Relaxed point defects in Nb2O5BeLi2 (R3m)

Each is one defect in a periodic cell, named by the atoms that it adds and removes. Nearby atoms may have rearranged, and its site needn't be the most stable one. Unless it was free, the lattice is the bulk crystal's, which may come from another functional.

One Li vacancy (Be12Li23Nb24O60, charge -1), loosely relaxed in r2SCAN:
119
Lattice="8.6152 4.974 0 0 9.9479 0 0 3.316 12.6947" pbc="T T T"
O 1.436 2.489 1.307
O 0.002 4.974 1.305
O 2.882 4.967 1.296
O 5.747 4.97 1.308
O 1.435 7.457 1.306
O 4.306 7.457 1.308
O 7.181 7.462 1.308
O 2.871 9.944 1.308
O 5.735 9.94 1.296
O 0.002 9.957 1.296
O 4.312 12.432 1.307
O 7.183 12.432 1.306
Be 1.437 2.499 2.934
Be 2.869 4.974 2.919
Be 5.753 4.968 2.934
Be 4.295 7.454 2.935
Be 7.178 7.472 2.934
Be 0.002 9.943 2.919
Be 2.862 9.944 2.934
Be 5.747 9.949 2.918
Be 4.318 12.429 2.934
Be 0.001 5.023 2.953
Be 1.39 7.432 2.954
Be 7.229 12.405 2.954
O 1.472 5.781 3.414
O 0.001 8.33 3.413
O 7.144 10.755 3.413
O 0.002 3.324 3.465
O 2.881 3.311 3.453
O 4.315 5.796 3.454
O 7.18 5.812 3.455
O 2.866 8.284 3.466
O 5.736 8.286 3.454
O 1.436 10.786 3.454
O 4.299 10.771 3.454
O 5.748 13.259 3.467
Li 0 1.66 4.832
Li 4.307 4.145 4.832
Li 1.389 4.23 4.831
Li 2.778 6.627 4.832
Li 5.742 6.632 4.832
Li 1.386 9.037 4.832
Li 4.307 9.119 4.832
Li 7.218 9.208 4.832
Li 2.87 11.607 4.831
Li 5.83 11.609 4.829
Li 7.227 14.018 4.831
O 1.435 2.482 6.09
O -0.001 4.936 6.122
O 2.869 4.975 6.085
O 5.739 4.975 6.09
O 1.468 7.479 6.122
O 4.311 7.463 6.09
O 7.18 7.456 6.091
O 0 9.943 6.084
O 2.875 9.949 6.091
O 5.747 9.949 6.084
O 4.304 12.437 6.089
O 7.148 12.453 6.122
Nb 1.429 5.806 7.431
Nb 4.306 5.806 7.445
Nb 0.002 8.28 7.432
Nb 5.749 8.288 7.444
Nb 1.438 10.772 7.445
Nb 4.311 10.78 7.443
Nb 7.187 10.781 7.432
Nb 2.868 13.262 7.445
Nb 7.178 15.746 7.445
Nb 0 3.306 7.451
Nb 2.88 8.293 7.453
Nb 5.736 13.266 7.451
O 0 4.974 8.795
O 2.865 4.977 8.795
O 1.435 7.46 8.795
O 4.313 7.462 8.803
O 7.178 7.455 8.803
O 0 9.939 8.794
O 2.876 9.952 8.802
O 5.749 9.951 8.795
O 1.437 12.429 8.803
O 4.302 12.435 8.804
O 7.18 12.434 8.795
O 5.739 14.925 8.803
Li 1.437 4.145 10.06
Li 0.001 6.631 10.056
Li 2.87 6.63 10.06
Li 5.745 6.63 10.06
Li 1.435 9.116 10.059
Li 4.311 9.12 10.062
Li 7.18 9.119 10.06
Li 0.001 11.601 10.062
Li 2.872 11.604 10.06
Li 5.747 11.603 10.06
Li 4.306 14.093 10.062
Li 7.182 14.09 10.06
O 0.002 3.315 11.323
O 1.438 5.803 11.323
O 4.31 5.799 11.323
O 0.002 8.288 11.323
O 2.874 8.288 11.323
O 5.747 8.289 11.324
O 1.437 10.775 11.324
O 4.309 10.773 11.323
O 7.18 10.777 11.323
O 2.871 13.263 11.324
O 5.744 13.262 11.323
O 7.181 15.749 11.324
Nb 0.001 4.977 12.677
Nb 2.872 4.974 12.681
Nb 1.437 7.459 12.679
Nb 4.312 7.457 12.677
Nb 7.181 7.458 12.68
Nb 0 9.946 12.68
Nb 2.872 9.947 12.68
Nb 5.745 9.947 12.681
Nb 1.436 12.432 12.68
Nb 4.305 12.43 12.677
Nb 7.181 12.434 12.679
Nb 5.746 14.921 12.68

One Be vacancy (Be11Li24Nb24O60, charge -2), loosely relaxed in r2SCAN:
119
Lattice="8.6152 4.974 0 0 9.9479 0 0 3.316 12.6947" pbc="T T T"
Nb 7.189 4.151 -0.001
O 0.001 9.95 1.227
O 1.45 2.491 1.315
O 0.002 4.968 1.309
O 2.874 4.976 1.306
O 5.735 4.985 1.315
O 1.431 7.449 1.315
O 4.303 7.464 1.31
O 7.167 7.465 1.316
O 5.744 9.948 1.306
O 2.881 9.96 1.315
O 4.315 12.438 1.31
O 7.185 12.422 1.314
Be 1.512 2.45 2.949
Be 0.001 4.917 2.939
Be 2.873 4.975 2.941
Be 5.74 5.062 2.949
Be 1.363 7.416 2.949
Be 4.257 7.491 2.94
Be 5.744 9.949 2.941
Be 2.875 10.036 2.95
Be 7.252 12.391 2.948
Be 4.36 12.465 2.94
Be 7.102 7.423 2.951
O 0.001 3.294 3.469
O 2.938 3.367 3.465
O 1.445 5.724 3.464
O 4.234 5.837 3.465
O 2.851 8.303 3.469
O 5.678 8.339 3.465
O 7.17 10.696 3.465
O 4.382 10.811 3.465
O 5.765 13.277 3.469
O 6.922 5.953 3.57
O 0 7.993 3.57
O 1.694 10.928 3.57
Li 0.002 1.483 4.538
Li 1.29 9.204 4.545
Li 7.331 14.181 4.54
Li 1.439 4.113 4.811
Li 4.336 4.166 4.81
Li 2.841 6.647 4.81
Li 5.701 6.659 4.835
Li 4.28 9.141 4.81
Li 7.177 9.086 4.811
Li 2.916 11.633 4.834
Li 5.775 11.622 4.811
Li 8.614 11.557 4.834
O 1.45 2.506 6.11
O -0.001 4.971 6.103
O 2.872 4.976 6.11
O 5.721 4.979 6.111
O 1.444 7.442 6.11
O 4.303 7.465 6.103
O 7.165 7.48 6.111
O 0 9.949 6.062
O 5.743 9.95 6.11
O 2.893 9.952 6.11
O 4.312 12.439 6.103
O 7.171 12.415 6.111
Nb 0.001 3.312 7.447
Nb 0 8.289 7.425
Nb 2.869 8.293 7.447
Nb 1.438 10.779 7.425
Nb 5.748 13.267 7.446
Nb 7.178 15.752 7.425
Nb 1.436 5.801 7.458
Nb 4.307 5.806 7.458
Nb 5.741 8.291 7.458
Nb 4.31 10.779 7.458
Nb 7.18 10.775 7.458
Nb 2.874 13.265 7.458
O 0 4.97 8.809
O 2.871 4.975 8.814
O 1.43 7.468 8.798
O 4.303 7.464 8.81
O 7.181 7.454 8.798
O 0 9.95 8.775
O 5.744 9.949 8.814
O 2.863 9.951 8.798
O 1.433 12.428 8.798
O 4.311 12.438 8.809
O 7.185 12.442 8.799
O 5.751 14.926 8.798
Li 1.432 4.144 10.083
Li 0.001 6.633 10.081
Li 2.872 6.635 10.08
Li 5.751 6.632 10.08
Li 1.434 9.122 10.069
Li 4.306 9.118 10.081
Li 7.184 9.117 10.084
Li 0 11.607 10.072
Li 2.865 11.607 10.08
Li 5.744 11.609 10.08
Li 4.31 14.091 10.08
Li 7.182 14.096 10.069
O 0.001 3.316 11.315
O 1.437 5.804 11.326
O 4.311 5.803 11.321
O 0.002 8.291 11.32
O 2.873 8.292 11.318
O 5.746 8.29 11.326
O 1.436 10.778 11.324
O 4.306 10.777 11.321
O 7.18 10.778 11.326
O 2.871 13.264 11.326
O 5.745 13.264 11.318
O 7.181 15.752 11.324
Nb -0.001 4.966 12.692
Nb 2.874 4.976 12.685
Nb 1.438 7.461 12.685
Nb 4.309 7.46 12.684
Nb 0.001 9.949 12.684
Nb 5.744 9.95 12.685
Nb 2.87 9.951 12.685
Nb 1.426 12.441 12.692
Nb 4.306 12.435 12.685
Nb 7.18 12.435 12.685
Nb 5.745 14.923 12.684

One Nb vacancy (Be12Li24Nb23O60, charge +1), loosely relaxed in r2SCAN:
119
Lattice="8.6152 4.974 0 0 9.9479 0 0 3.316 12.6947" pbc="T T T"
O 1.434 2.486 1.31
O 0.001 4.973 1.312
O 2.873 4.971 1.309
O 5.744 4.97 1.305
O 1.437 7.463 1.305
O 4.31 7.456 1.307
O 7.184 7.459 1.31
O 0.002 9.947 1.302
O 2.874 9.944 1.305
O 5.746 9.945 1.309
O 4.309 12.43 1.307
O 7.181 12.436 1.304
Be 1.439 2.484 2.928
Be 0.001 4.976 2.929
Be 2.856 4.964 2.924
Be 5.741 4.973 2.915
Be 1.434 7.463 2.915
Be 4.308 7.456 2.917
Be 7.179 7.458 2.928
Be 2.875 9.946 2.915
Be 5.76 9.938 2.924
Be 0.001 9.965 2.919
Be 4.309 12.431 2.917
Be 7.182 12.436 2.915
O 0 3.315 3.487
O 2.877 3.31 3.463
O 1.434 5.811 3.463
O 4.301 5.798 3.473
O 7.173 5.8 3.462
O 0 8.298 3.471
O 2.872 8.289 3.468
O 5.739 8.284 3.464
O 1.443 10.773 3.461
O 4.315 10.771 3.472
O 7.181 10.784 3.463
O 5.744 13.263 3.467
Li 4.281 4.132 4.789
Li 0.002 6.631 4.796
Li 2.846 6.62 4.787
Li 5.744 6.629 4.796
Li 1.435 9.147 4.786
Li 4.334 9.106 4.789
Li 2.873 11.604 4.796
Li 5.768 11.59 4.789
Li 7.179 14.12 4.786
Li 1.358 4.099 4.908
Li 8.612 6.717 4.906
Li 7.251 9.076 4.904
O 2.786 4.923 6.127
O 5.71 4.964 6.115
O 0.003 5.105 6.104
O 4.285 7.44 6.118
O 7.068 7.391 6.103
O 1.429 7.494 6.115
O 2.907 9.94 6.112
O 5.832 9.896 6.125
O 0 10.046 6.128
O 1.553 12.366 6.102
O 4.332 12.408 6.114
O 7.184 12.464 6.117
Nb 1.366 5.843 7.446
Nb 4.244 5.765 7.444
Nb 5.751 8.205 7.445
Nb 2.873 8.294 7.444
Nb 4.371 10.738 7.444
Nb 1.513 10.818 7.446
Nb 7.252 10.814 7.446
Nb 2.874 13.176 7.445
Nb 5.742 13.262 7.444
Nb 8.614 13.334 7.443
Nb 7.109 15.792 7.445
O 2.785 4.923 8.758
O 0.002 5.104 8.78
O 4.284 7.441 8.765
O 7.067 7.391 8.782
O 1.429 7.494 8.767
O 2.907 9.939 8.77
O 5.831 9.896 8.76
O 0 10.046 8.756
O 1.551 12.367 8.782
O 4.332 12.408 8.769
O 7.183 12.465 8.765
O 5.71 14.911 8.768
Li 1.366 4.107 10.007
Li 7.242 9.084 10.013
Li 8.614 16.661 10.004
Li 0.003 6.625 10.107
Li 2.85 6.619 10.116
Li 5.75 6.631 10.107
Li 1.435 9.143 10.116
Li 4.331 9.107 10.114
Li 2.869 11.606 10.107
Li 5.765 11.59 10.113
Li 4.286 14.081 10.115
Li 7.18 14.116 10.116
O 0.001 3.315 11.311
O 1.437 5.805 11.327
O 4.304 5.799 11.318
O 0.001 8.292 11.319
O 2.872 8.287 11.322
O 5.742 8.287 11.325
O 1.44 10.773 11.325
O 4.313 10.772 11.319
O 7.18 10.778 11.326
O 2.876 13.261 11.325
O 5.746 13.262 11.321
O 7.178 15.747 11.326
Nb 0.001 4.973 12.677
Nb 2.871 4.971 12.68
Nb 1.437 7.462 12.684
Nb 4.306 7.458 12.682
Nb 7.18 7.46 12.675
Nb 0.002 9.949 12.68
Nb 2.873 9.945 12.682
Nb 5.747 9.945 12.68
Nb 1.438 12.434 12.674
Nb 4.31 12.432 12.681
Nb 7.181 12.435 12.684
Nb 5.743 14.919 12.682

One Nb vacancy (Be12Li24Nb23O60, charge -1, atomic moments summing to 1.7 μB), loosely relaxed in r2SCAN:
119
Lattice="8.6152 4.974 0 0 9.9479 0 0 3.316 12.6947" pbc="T T T"
O 1.434 2.484 1.311
O 0.001 4.973 1.313
O 2.872 4.972 1.311
O 5.744 4.97 1.305
O 1.437 7.464 1.306
O 4.309 7.456 1.309
O 7.184 7.458 1.311
O 0.001 9.947 1.301
O 2.874 9.944 1.305
O 5.745 9.946 1.311
O 4.308 12.43 1.308
O 7.181 12.438 1.306
Be 1.439 2.484 2.94
Be 0.001 4.978 2.941
Be 2.857 4.964 2.936
Be 5.742 4.973 2.925
Be 1.435 7.463 2.925
Be 4.308 7.456 2.927
Be 7.178 7.457 2.94
Be 2.875 9.947 2.926
Be 5.759 9.938 2.936
Be 0.001 9.964 2.93
Be 4.309 12.43 2.928
Be 7.182 12.437 2.925
O 0 3.316 3.48
O 2.879 3.31 3.454
O 1.435 5.813 3.454
O 4.302 5.798 3.464
O 7.171 5.798 3.451
O 0 8.297 3.461
O 2.871 8.289 3.46
O 5.736 8.284 3.454
O 1.444 10.772 3.452
O 4.313 10.772 3.463
O 7.18 10.787 3.454
O 5.744 13.264 3.46
Li 4.283 4.133 4.84
Li 0.001 6.628 4.849
Li 2.85 6.616 4.84
Li 5.747 6.633 4.849
Li 1.433 9.145 4.838
Li 4.336 9.106 4.841
Li 2.869 11.607 4.85
Li 5.769 11.587 4.841
Li 7.183 14.118 4.838
Li 1.344 4.091 4.98
Li 8.614 6.734 4.978
Li 7.272 9.065 4.98
O 2.834 4.952 6.093
O 5.728 4.965 6.099
O 4.292 7.449 6.095
O 7.084 7.407 6.088
O 1.436 7.479 6.099
O 2.888 9.94 6.097
O 5.786 9.924 6.093
O 0 9.991 6.093
O 8.614 10.057 6.088
O 1.53 12.38 6.087
O 4.322 12.423 6.096
O 7.18 12.454 6.095
Nb 1.38 5.798 7.444
Nb 4.274 5.782 7.443
Nb 5.772 8.242 7.444
Nb 0 8.328 7.443
Nb 2.875 8.291 7.442
Nb 1.462 10.827 7.444
Nb 4.346 10.754 7.443
Nb 7.236 10.775 7.444
Nb 2.839 13.215 7.445
Nb 5.743 13.262 7.442
Nb 7.156 15.799 7.445
O 2.834 4.952 8.788
O 4.292 7.449 8.784
O 7.085 7.407 8.792
O 1.437 7.478 8.78
O 2.888 9.94 8.782
O 5.785 9.924 8.788
O 0 9.989 8.788
O 8.614 10.056 8.793
O 1.528 12.38 8.793
O 4.322 12.423 8.783
O 7.18 12.453 8.784
O 5.728 14.912 8.78
Li 1.351 4.098 9.935
Li 7.263 9.072 9.937
Li 8.614 16.676 9.935
Li 0.001 6.62 10.054
Li 2.854 6.616 10.063
Li 5.753 6.636 10.053
Li 1.433 9.141 10.063
Li 4.335 9.107 10.061
Li 2.862 11.61 10.052
Li 5.766 11.587 10.062
Li 4.284 14.082 10.062
Li 7.184 14.114 10.063
O 0.001 3.315 11.315
O 1.439 5.807 11.331
O 4.306 5.799 11.322
O 0.002 8.29 11.324
O 2.872 8.287 11.325
O 5.739 8.287 11.33
O 1.441 10.771 11.329
O 4.312 10.773 11.322
O 7.18 10.781 11.331
O 2.879 13.261 11.329
O 5.746 13.262 11.325
O 7.176 15.744 11.329
Nb 0.001 4.975 12.674
Nb 2.87 4.972 12.678
Nb 1.435 7.459 12.683
Nb 4.307 7.457 12.68
Nb 7.179 7.458 12.671
Nb 2.874 9.947 12.679
Nb 5.748 9.946 12.677
Nb 0.001 9.95 12.678
Nb 1.437 12.433 12.671
Nb 4.31 12.43 12.679
Nb 7.181 12.433 12.683
Nb 5.743 14.921 12.68

One Nb vacancy (Be12Li24Nb23O60, charge -3), loosely relaxed in r2SCAN:
119
Lattice="8.6152 4.974 0 0 9.9479 0 0 3.316 12.6947" pbc="T T T"
O 1.434 2.482 1.312
O 0.002 4.973 1.314
O 2.874 4.971 1.312
O 5.747 4.97 1.304
O 1.437 7.464 1.305
O 4.31 7.454 1.309
O 7.186 7.456 1.313
O 0.003 9.946 1.299
O 2.873 9.943 1.303
O 5.747 9.946 1.311
O 4.309 12.428 1.308
O 7.183 12.438 1.304
Be 2.858 4.963 2.945
Be 5.743 4.972 2.932
Be 1.435 7.463 2.933
Be 4.309 7.456 2.935
Be 2.875 9.946 2.932
Be 5.76 9.938 2.945
Be 0.002 9.963 2.938
Be 4.309 12.43 2.935
Be 7.183 12.437 2.932
Be 1.439 2.483 2.951
Be 0.001 4.976 2.953
Be 7.179 7.457 2.952
O 2.882 3.308 3.439
O 1.437 5.814 3.439
O 4.305 5.798 3.447
O 7.172 5.795 3.437
O 0.002 8.296 3.444
O 2.872 8.289 3.442
O 5.736 8.283 3.439
O 1.446 10.769 3.436
O 4.313 10.772 3.448
O 7.18 10.788 3.439
O 5.744 13.263 3.442
O 0.001 3.315 3.468
Li 4.284 4.133 4.886
Li -0.001 6.625 4.897
Li 2.851 6.616 4.885
Li 5.748 6.635 4.898
Li 1.433 9.144 4.886
Li 4.332 9.105 4.885
Li 2.868 11.607 4.898
Li 5.768 11.591 4.885
Li 7.184 14.117 4.884
Li 1.329 4.086 5.051
Li 8.612 6.75 5.05
Li 7.284 9.059 5.052
O 2.868 4.972 6.063
O 5.735 4.962 6.075
O -0.001 5.068 6.069
O 7.097 7.416 6.07
O 1.442 7.473 6.074
O 4.292 7.453 6.063
O 2.88 9.936 6.072
O 5.751 9.943 6.066
O 1.516 12.389 6.072
O 4.32 12.433 6.07
O 7.177 12.452 6.063
O 8.614 14.924 6.064
Nb 1.4 5.769 7.445
Nb 4.299 5.798 7.444
Nb 0 8.297 7.444
Nb 2.875 8.291 7.442
Nb 5.786 8.274 7.445
Nb 7.216 10.748 7.442
Nb 1.42 10.831 7.442
Nb 4.318 10.772 7.444
Nb 2.817 13.252 7.446
Nb 5.744 13.261 7.443
Nb 7.192 15.799 7.442
O 2.868 4.974 8.816
O 7.097 7.415 8.808
O 1.442 7.473 8.805
O 4.29 7.454 8.816
O 2.878 9.937 8.806
O 5.75 9.944 8.814
O 8.613 10.04 8.81
O 1.514 12.389 8.807
O 4.321 12.433 8.808
O 7.176 12.451 8.815
O 5.736 14.909 8.803
O 8.614 14.923 8.816
Li 1.332 4.09 9.86
Li 7.276 9.063 9.862
Li 8.611 16.696 9.86
Li -0.001 6.618 10.006
Li 2.854 6.616 10.019
Li 5.753 6.639 10.004
Li 1.432 9.141 10.016
Li 4.331 9.107 10.016
Li 2.862 11.612 10.003
Li 5.765 11.591 10.017
Li 4.284 14.082 10.015
Li 7.185 14.113 10.017
O 0.002 3.315 11.32
O 1.439 5.809 11.34
O 4.308 5.798 11.333
O 0.002 8.288 11.336
O 2.872 8.288 11.338
O 5.737 8.286 11.338
O 1.444 10.768 11.336
O 4.311 10.773 11.332
O 7.18 10.782 11.339
O 2.883 13.26 11.339
O 5.747 13.261 11.337
O 7.176 15.741 11.336
Nb 0.001 4.976 12.672
Nb 2.871 4.973 12.677
Nb 1.436 7.457 12.685
Nb 4.307 7.454 12.681
Nb 7.181 7.457 12.668
Nb 2.873 9.947 12.681
Nb 5.749 9.948 12.677
Nb 0.002 9.951 12.676
Nb 1.437 12.431 12.667
Nb 4.311 12.429 12.681
Nb 7.181 12.431 12.685
Nb 5.744 14.922 12.681

One Nb vacancy (Be12Li24Nb23O60, charge -5), loosely relaxed in r2SCAN:
119
Lattice="8.6152 4.974 0 0 9.9479 0 0 3.316 12.6947" pbc="T T T"
O 1.435 2.482 1.313
O 0.002 4.977 1.317
O 2.874 4.972 1.315
O 5.744 4.969 1.305
O 1.438 7.466 1.307
O 4.311 7.453 1.311
O 7.184 7.457 1.314
O 0.003 9.946 1.302
O 2.875 9.943 1.305
O 5.746 9.946 1.315
O 4.309 12.428 1.311
O 7.182 12.439 1.306
Be 5.743 4.971 2.938
Be 1.436 7.464 2.939
Be 4.308 7.456 2.942
Be 2.875 9.945 2.938
Be 0.002 9.962 2.944
Be 4.309 12.43 2.942
Be 7.182 12.438 2.938
Be 1.438 2.484 2.959
Be 0.002 4.975 2.962
Be 2.859 4.965 2.953
Be 7.181 7.458 2.96
Be 5.758 9.939 2.953
O 0.001 3.316 3.439
O 2.885 3.31 3.425
O 1.44 5.818 3.425
O 4.305 5.798 3.436
O 7.17 5.791 3.421
O 0.001 8.296 3.432
O 2.873 8.289 3.43
O 5.731 8.284 3.426
O 1.447 10.765 3.421
O 4.312 10.772 3.435
O 7.177 10.792 3.425
O 5.744 13.263 3.429
Li 4.281 4.129 4.922
Li 2.843 6.617 4.923
Li 5.742 6.633 4.93
Li 4.335 9.104 4.924
Li 1.436 9.151 4.922
Li 2.874 11.604 4.93
Li 5.772 11.589 4.924
Li 8.613 11.605 4.929
Li 7.179 14.124 4.922
Li 0.001 1.794 5.101
Li 1.317 4.073 5.099
Li 7.296 9.05 5.097
O 2.881 4.979 6.046
O 5.724 4.962 6.043
O 0 5.06 6.008
O 7.103 7.416 6.009
O 1.436 7.482 6.043
O 4.287 7.453 6.043
O -0.001 9.936 6.047
O 2.89 9.935 6.04
O 5.735 9.952 6.047
O 1.515 12.388 6.009
O 4.328 12.425 6.04
O 7.176 12.456 6.043
Nb 1.397 5.747 7.442
Nb 4.308 5.805 7.441
Nb 2.872 8.291 7.44
Nb 5.811 8.282 7.441
Nb 7.22 10.72 7.441
Nb 1.408 10.834 7.441
Nb 4.306 10.778 7.441
Nb 2.807 13.258 7.443
Nb 5.743 13.264 7.44
Nb 8.614 13.259 7.442
Nb 7.207 15.809 7.441
O 2.88 4.979 8.828
O 1.437 7.482 8.831
O 4.287 7.453 8.831
O 2.89 9.934 8.834
O 5.735 9.952 8.827
O 4.328 12.425 8.833
O 7.175 12.455 8.831
O 5.724 14.909 8.831
O 8.614 14.909 8.829
O 0 5.058 8.866
O 7.104 7.417 8.865
O 1.514 12.389 8.866
Li 1.318 4.075 9.809
Li 7.294 9.051 9.813
Li 0 11.741 9.809
Li 2.844 6.616 9.98
Li 5.749 6.638 9.971
Li 1.435 9.148 9.979
Li 4.335 9.105 9.977
Li 2.867 11.61 9.971
Li 5.769 11.589 9.979
Li 8.613 11.596 9.973
Li 4.279 14.078 9.979
Li 7.179 14.122 9.98
O 0.002 3.316 11.337
O 4.307 5.797 11.341
O 0.002 8.29 11.346
O 2.872 8.287 11.346
O 5.732 8.286 11.349
O 1.446 10.765 11.347
O 4.314 10.771 11.342
O 7.179 10.787 11.35
O 2.887 13.26 11.349
O 5.748 13.261 11.346
O 7.174 15.739 11.348
O 1.441 5.812 11.352
Nb -0.001 4.974 12.675
Nb 2.872 4.974 12.679
Nb 1.437 7.46 12.688
Nb 4.305 7.453 12.683
Nb 7.181 7.46 12.67
Nb 2.873 9.949 12.683
Nb 5.751 9.948 12.679
Nb 0.002 9.951 12.679
Nb 1.437 12.432 12.67
Nb 4.311 12.429 12.683
Nb 7.181 12.433 12.688
Nb 5.742 14.92 12.683

One Nb vacancy (Be12Li24Nb23O60, charge -2, atomic moments summing to 0.9 μB), loosely relaxed in r2SCAN:
119
Lattice="8.6152 4.974 0 0 9.9479 0 0 3.316 12.6947" pbc="T T T"
O 1.434 2.485 1.31
O 0.002 4.974 1.313
O 2.873 4.972 1.311
O 5.744 4.969 1.305
O 1.437 7.465 1.305
O 4.31 7.455 1.307
O 7.184 7.458 1.31
O 0.001 9.946 1.301
O 2.874 9.943 1.305
O 5.746 9.945 1.311
O 4.309 12.429 1.308
O 7.181 12.438 1.304
Be 1.44 2.483 2.944
Be 0.001 4.978 2.946
Be 2.857 4.964 2.94
Be 5.742 4.972 2.929
Be 1.435 7.464 2.929
Be 4.308 7.456 2.93
Be 7.177 7.457 2.944
Be 2.875 9.946 2.929
Be 5.76 9.938 2.941
Be 0.001 9.964 2.934
Be 4.309 12.431 2.93
Be 7.182 12.438 2.928
O 2.881 3.309 3.445
O 1.436 5.815 3.446
O 7.17 5.796 3.443
O 5.735 8.283 3.445
O 1.445 10.77 3.442
O 7.18 10.789 3.445
O 0 3.315 3.47
O 4.302 5.798 3.456
O 0 8.298 3.453
O 2.872 8.289 3.452
O 4.313 10.772 3.457
O 5.743 13.263 3.452
Li 4.281 4.132 4.862
Li 2.849 6.615 4.863
Li 5.744 6.634 4.87
Li 1.433 9.149 4.861
Li 4.336 9.104 4.862
Li 2.872 11.606 4.869
Li 5.771 11.588 4.863
Li 8.613 11.603 4.87
Li 7.184 14.119 4.862
Li 0.002 1.774 5.01
Li 1.334 4.083 5.011
Li 7.282 9.058 5.012
O 2.846 4.959 6.08
O 5.727 4.966 6.084
O 0 5.075 6.068
O 7.092 7.409 6.068
O 1.434 7.478 6.084
O 4.293 7.452 6.084
O 2.887 9.942 6.085
O 5.769 9.933 6.077
O 0 9.977 6.081
O 1.531 12.379 6.059
O 4.32 12.424 6.084
O 7.179 12.451 6.084
Nb 1.387 5.785 7.444
Nb 4.283 5.787 7.443
Nb 0.002 8.317 7.442
Nb 2.87 8.292 7.442
Nb 5.785 8.261 7.444
Nb 1.445 10.825 7.444
Nb 4.337 10.761 7.442
Nb 7.223 10.754 7.444
Nb 2.833 13.231 7.444
Nb 5.74 13.263 7.442
Nb 7.17 15.8 7.444
O 2.847 4.959 8.8
O 0 5.074 8.813
O 7.092 7.41 8.813
O 1.434 7.478 8.795
O 4.293 7.452 8.796
O 2.888 9.941 8.794
O 5.768 9.933 8.804
O 0 9.975 8.8
O 1.53 12.38 8.821
O 4.32 12.424 8.795
O 7.179 12.451 8.795
O 5.727 14.914 8.795
Li 1.34 4.088 9.902
Li 7.275 9.063 9.903
Li 0.002 11.715 9.902
Li 2.852 6.615 10.04
Li 5.75 6.637 10.033
Li 1.433 9.145 10.041
Li 4.336 9.106 10.04
Li 2.865 11.609 10.033
Li 5.769 11.587 10.041
Li 8.614 11.596 10.035
Li 4.281 14.081 10.04
Li 7.184 14.116 10.039
O 0.002 3.314 11.321
O 1.439 5.809 11.337
O 4.305 5.798 11.327
O 0.002 8.291 11.329
O 2.872 8.287 11.33
O 5.737 8.285 11.334
O 1.442 10.769 11.335
O 4.312 10.773 11.327
O 7.18 10.783 11.337
O 2.881 13.26 11.335
O 5.746 13.261 11.33
O 7.176 15.743 11.334
Nb 0.001 4.972 12.674
Nb 2.87 4.971 12.678
Nb 1.436 7.461 12.684
Nb 4.306 7.457 12.68
Nb 7.18 7.461 12.671
Nb 0.001 9.949 12.678
Nb 2.873 9.945 12.68
Nb 5.748 9.943 12.677
Nb 1.437 12.435 12.671
Nb 4.31 12.432 12.68
Nb 7.182 12.436 12.684
Nb 5.743 14.919 12.68

One Nb vacancy (Be12Li24Nb23O60, charge -4, atomic moments summing to 0.9 μB), loosely relaxed in r2SCAN:
119
Lattice="8.6152 4.974 0 0 9.9479 0 0 3.316 12.6947" pbc="T T T"
O 1.434 2.484 1.313
O 0.001 4.976 1.316
O 2.872 4.972 1.313
O 5.745 4.97 1.305
O 1.436 7.465 1.305
O 4.31 7.455 1.31
O 7.184 7.457 1.313
O 0.001 9.946 1.3
O 2.874 9.944 1.305
O 5.745 9.946 1.313
O 4.308 12.429 1.309
O 7.182 12.439 1.306
Be 5.743 4.972 2.936
Be 1.435 7.464 2.937
Be 4.308 7.457 2.94
Be 2.874 9.946 2.937
Be 0.001 9.962 2.942
Be 4.308 12.431 2.939
Be 7.181 12.437 2.937
Be 1.438 2.484 2.957
Be 0.001 4.977 2.959
Be 2.859 4.965 2.951
Be 7.179 7.457 2.957
Be 5.758 9.939 2.95
O 2.883 3.31 3.434
O 1.438 5.817 3.434
O 4.304 5.798 3.444
O 7.17 5.793 3.431
O 0 8.296 3.44
O 2.872 8.289 3.438
O 5.732 8.284 3.434
O 1.446 10.767 3.43
O 4.312 10.772 3.443
O 7.177 10.791 3.434
O 5.743 13.264 3.437
O 0 3.316 3.457
Li 4.284 4.131 4.907
Li -0.001 6.627 4.916
Li 2.848 6.616 4.906
Li 5.746 6.634 4.917
Li 1.435 9.147 4.906
Li 4.334 9.105 4.907
Li 2.871 11.606 4.918
Li 5.77 11.589 4.907
Li 7.183 14.12 4.905
Li -0.001 1.787 5.08
Li 1.321 4.078 5.081
Li 7.294 9.051 5.078
O 7.101 7.416 6.041
O 8.614 10.037 6.041
O 1.514 12.389 6.04
O 2.876 4.977 6.056
O 5.733 4.961 6.06
O 1.44 7.477 6.059
O 4.292 7.454 6.055
O 0 9.941 6.057
O 2.884 9.936 6.059
O 5.743 9.948 6.058
O 4.324 12.429 6.057
O 7.177 12.451 6.055
Nb 1.402 5.756 7.443
Nb 4.307 5.803 7.442
Nb 0 8.288 7.442
Nb 2.874 8.289 7.441
Nb 5.8 8.278 7.442
Nb 7.216 10.733 7.443
Nb 1.412 10.833 7.444
Nb 4.31 10.776 7.442
Nb 2.811 13.255 7.443
Nb 5.744 13.261 7.441
Nb 7.203 15.803 7.444
O 2.877 4.977 8.821
O 7.102 7.418 8.836
O 1.441 7.477 8.817
O 4.292 7.454 8.821
O 0 9.939 8.821
O 2.885 9.935 8.818
O 5.743 9.948 8.819
O 8.613 10.035 8.836
O 1.513 12.39 8.837
O 4.324 12.429 8.819
O 7.176 12.451 8.821
O 5.732 14.908 8.816
Li 1.324 4.081 9.829
Li 7.29 9.054 9.832
Li -0.001 11.732 9.829
Li 2.85 6.616 9.996
Li 5.753 6.638 9.984
Li 1.435 9.144 9.994
Li 4.335 9.106 9.994
Li 2.864 11.61 9.983
Li 5.768 11.589 9.995
Li 8.614 11.593 9.986
Li 4.282 14.08 9.994
Li 7.182 14.117 9.995
O 0.001 3.316 11.327
O 1.44 5.813 11.343
O 4.306 5.799 11.335
O 0.002 8.29 11.339
O 2.871 8.287 11.341
O 5.734 8.286 11.341
O 1.444 10.766 11.341
O 4.312 10.773 11.335
O 7.178 10.786 11.344
O 2.885 13.26 11.341
O 5.746 13.262 11.341
O 7.174 15.74 11.34
Nb 0.002 4.976 12.672
Nb 2.868 4.972 12.677
Nb 1.434 7.458 12.686
Nb 4.307 7.456 12.681
Nb 7.179 7.457 12.667
Nb 2.875 9.947 12.681
Nb 5.746 9.946 12.677
Nb 0.001 9.951 12.676
Nb 1.438 12.434 12.667
Nb 4.31 12.429 12.681
Nb 7.182 12.434 12.686
Nb 5.745 14.922 12.681
